Relaxed structures: I4/mmm In(101) on C2/m TaSb2(10-1)

14 cells of In(101) on 4 of TaSb2(10-1), with [1-7-1] along [121]; the film is strained by +3.4% and −0.2% in the plane and −2.5% along its normal. The learned potential PET-MAD placed the film on the substrate, for up to three pairs of terminations. DFT then relaxed up to 6 Å on each side of the interface, with the rest of the substrate held and the rest of the film rigid, and the same atoms of each slab alone.

The interface (In70Sb48Ta24), relaxed in r2SCAN+rVV10:
142
Lattice="7.3437 9.3698 0 -7.3437 9.3698 0 0 0 38.4" pbc="T T F"
Sb -1.836 2.496 7.453
Sb 1.836 2.496 7.453
Sb -1.836 11.866 7.453
Sb 1.836 11.866 7.453
Sb -1.834 6.29 7.95
Sb 1.838 6.29 7.95
Sb -1.834 15.659 7.95
Sb 1.838 15.659 7.95
Ta -0.002 4.343 8.88
Ta -3.674 13.713 8.88
Ta -0.002 13.713 8.88
Ta 3.67 13.713 8.88
Ta 0 1.392 9.432
Ta -3.672 10.762 9.432
Ta 0 10.762 9.432
Ta 3.672 10.762 9.432
Sb -5.503 8.525 9.73
Sb -1.832 8.525 9.73
Sb 1.84 8.525 9.73
Sb 5.512 8.525 9.73
Sb -1.837 3.136 10.752
Sb 1.835 3.135 10.752
Sb -1.837 12.505 10.752
Sb 1.835 12.505 10.752
Sb -3.673 5.812 11.319
Sb -0.001 5.812 11.319
Sb 3.671 5.812 11.319
Sb -0.001 15.182 11.319
Sb 0.001 0.313 12.051
Sb -3.671 9.683 12.051
Sb 0.001 9.683 12.051
Sb 3.673 9.683 12.051
Ta -5.508 7.598 12.64
Ta -1.836 7.598 12.64
Ta 1.836 7.598 12.64
Ta 5.508 7.598 12.64
Ta -1.843 4.585 13.302
Ta 1.828 4.59 13.295
Ta -1.837 13.958 13.289
Ta 1.843 13.958 13.298
Sb 3.669 11.84 13.831
Sb 0.001 11.856 13.848
Sb -0.002 2.48 13.861
Sb -3.681 11.852 13.857
Sb -3.674 6.422 14.591
Sb -0.01 6.409 14.583
Sb 3.67 6.403 14.57
Sb 0.003 15.775 14.585
Sb -5.514 9.065 15.228
Sb -1.846 9.068 15.213
Sb 1.815 9.051 15.181
Sb 5.525 9.052 15.187
Sb -1.883 3.622 16.083
Sb 1.815 3.636 16.093
Sb -1.839 13 16.068
Sb 1.891 13.002 16.082
Ta -0.022 1.489 16.546
Ta 3.666 10.791 16.481
Ta -3.684 10.862 16.535
Ta 0.016 10.866 16.513
Ta -0.022 7.875 17.124
Ta 3.675 7.86 17.07
Ta -0.01 17.23 17.134
Ta -3.664 7.879 17.152
Sb -1.849 5.872 17.872
Sb 1.829 5.919 17.861
Sb -1.855 15.25 17.867
Sb 1.853 15.271 17.889
Sb 1.862 9.641 18.386
Sb -1.821 9.717 18.442
Sb 5.466 9.65 18.407
Sb -5.534 9.67 18.493
In 0.108 12.473 18.931
In -3.739 12.343 19.026
In -0.035 3.006 19.064
In -0.134 7.365 20.121
In -0.04 16.594 20.11
In -3.531 7.433 20.184
In 3.673 7.382 20.151
In -2.238 4.559 20.532
In 1.845 4.768 20.589
In -1.853 14.052 20.694
In 2.013 14.123 20.662
In 1.989 11.071 20.942
In 4.975 10.939 20.995
In -1.346 10.945 21.225
In -5.564 9.36 21.634
In 1.191 7.065 22.896
In -1.913 8.195 22.952
In 3.798 8.811 23.053
In -4.662 6.521 23.16
In -3.567 10.994 23.152
In 0.14 13.63 23.21
In -0.461 16.952 23.198
In -0.537 1.403 23.256
In 1.546 3.641 23.261
In -1.315 5.087 23.302
In 4.26 5.588 23.263
In 0.688 10.222 23.431
In 3.437 12.46 23.376
In 1.178 1.731 25.825
In -1.97 3.069 25.825
In 0.653 5.077 25.825
In -2.494 6.415 25.825
In 3.276 7.085 25.825
In -5.642 7.754 25.825
In 0.129 8.423 25.825
In 5.899 9.092 25.825
In -3.019 9.762 25.825
In 2.751 10.431 25.825
In -0.396 11.77 25.825
In -3.543 13.108 25.825
In 2.227 13.777 25.825
In -0.921 15.116 25.825
In -0.022 3.255 28.387
In -3.169 4.594 28.387
In 2.601 5.263 28.387
In -0.547 6.602 28.387
In 5.224 7.271 28.387
In -3.694 7.94 28.387
In 2.076 8.61 28.387
In -6.841 9.279 28.387
In -1.071 9.948 28.387
In 4.699 10.617 28.387
In -4.218 11.287 28.387
In 1.552 11.956 28.387
In -1.596 13.295 28.387
In 1.027 15.302 28.387
In -0.7 1.446 31.043
In 1.923 3.454 31.043
In -1.224 4.792 31.043
In -4.372 6.131 31.043
In 1.399 6.8 31.043
In -1.749 8.139 31.043
In 4.021 8.808 31.043
In -4.896 9.477 31.043
In 0.874 10.147 31.043
In -2.273 11.485 31.043
In 3.497 12.154 31.043
In 0.349 13.493 31.043
In -2.798 14.832 31.043
In -0.175 16.839 31.043

The strained slab of I4/mmm In(101) alone (In70), relaxed in r2SCAN+rVV10:
70
Lattice="7.3437 9.3698 0 -7.3437 9.3698 0 0 0 24" pbc="T T F"
In -0.172 3.374 6.755
In -3.32 4.713 6.755
In 2.45 5.382 6.755
In -0.697 6.72 6.755
In 5.073 7.39 6.755
In -3.844 8.059 6.755
In 1.926 8.728 6.755
In -6.992 9.397 6.755
In -1.222 10.067 6.755
In 4.548 10.736 6.755
In -4.369 11.405 6.755
In 1.401 12.075 6.755
In -1.746 13.413 6.755
In 0.877 15.421 6.755
In -0.868 1.564 9.447
In 1.754 3.572 9.447
In -1.393 4.911 9.447
In -4.54 6.249 9.447
In 1.23 6.919 9.447
In -1.917 8.257 9.447
In 3.853 8.926 9.447
In -5.065 9.596 9.447
In 0.705 10.265 9.447
In -2.442 11.604 9.447
In 3.328 12.273 9.447
In 0.181 13.611 9.447
In -2.967 14.95 9.447
In -0.344 16.958 9.447
In 1.104 1.737 11.993
In -2.043 3.076 11.993
In 0.58 5.083 11.993
In -2.568 6.422 11.993
In 3.202 7.091 11.993
In -5.715 7.76 11.993
In 0.055 8.43 11.993
In 5.825 9.099 11.993
In -3.092 9.768 11.993
In 2.678 10.438 11.993
In -0.47 11.776 11.993
In -3.617 13.115 11.993
In 2.153 13.784 11.993
In -0.994 15.122 11.993
In -0.095 3.262 14.555
In -3.243 4.601 14.555
In 2.527 5.27 14.555
In -0.62 6.608 14.555
In 5.15 7.278 14.555
In -3.767 7.947 14.555
In 2.003 8.616 14.555
In -6.915 9.285 14.555
In -1.144 9.955 14.555
In 4.626 10.624 14.555
In -4.292 11.293 14.555
In 1.478 11.963 14.555
In -1.669 13.301 14.555
In 0.954 15.309 14.555
In -0.773 1.453 17.211
In 1.85 3.46 17.211
In -1.298 4.799 17.211
In -4.445 6.137 17.211
In 1.325 6.807 17.211
In -1.822 8.145 17.211
In 3.948 8.815 17.211
In -4.969 9.484 17.211
In 0.801 10.153 17.211
In -2.347 11.492 17.211
In 3.423 12.161 17.211
In 0.276 13.499 17.211
In -2.871 14.838 17.211
In -0.249 16.846 17.211
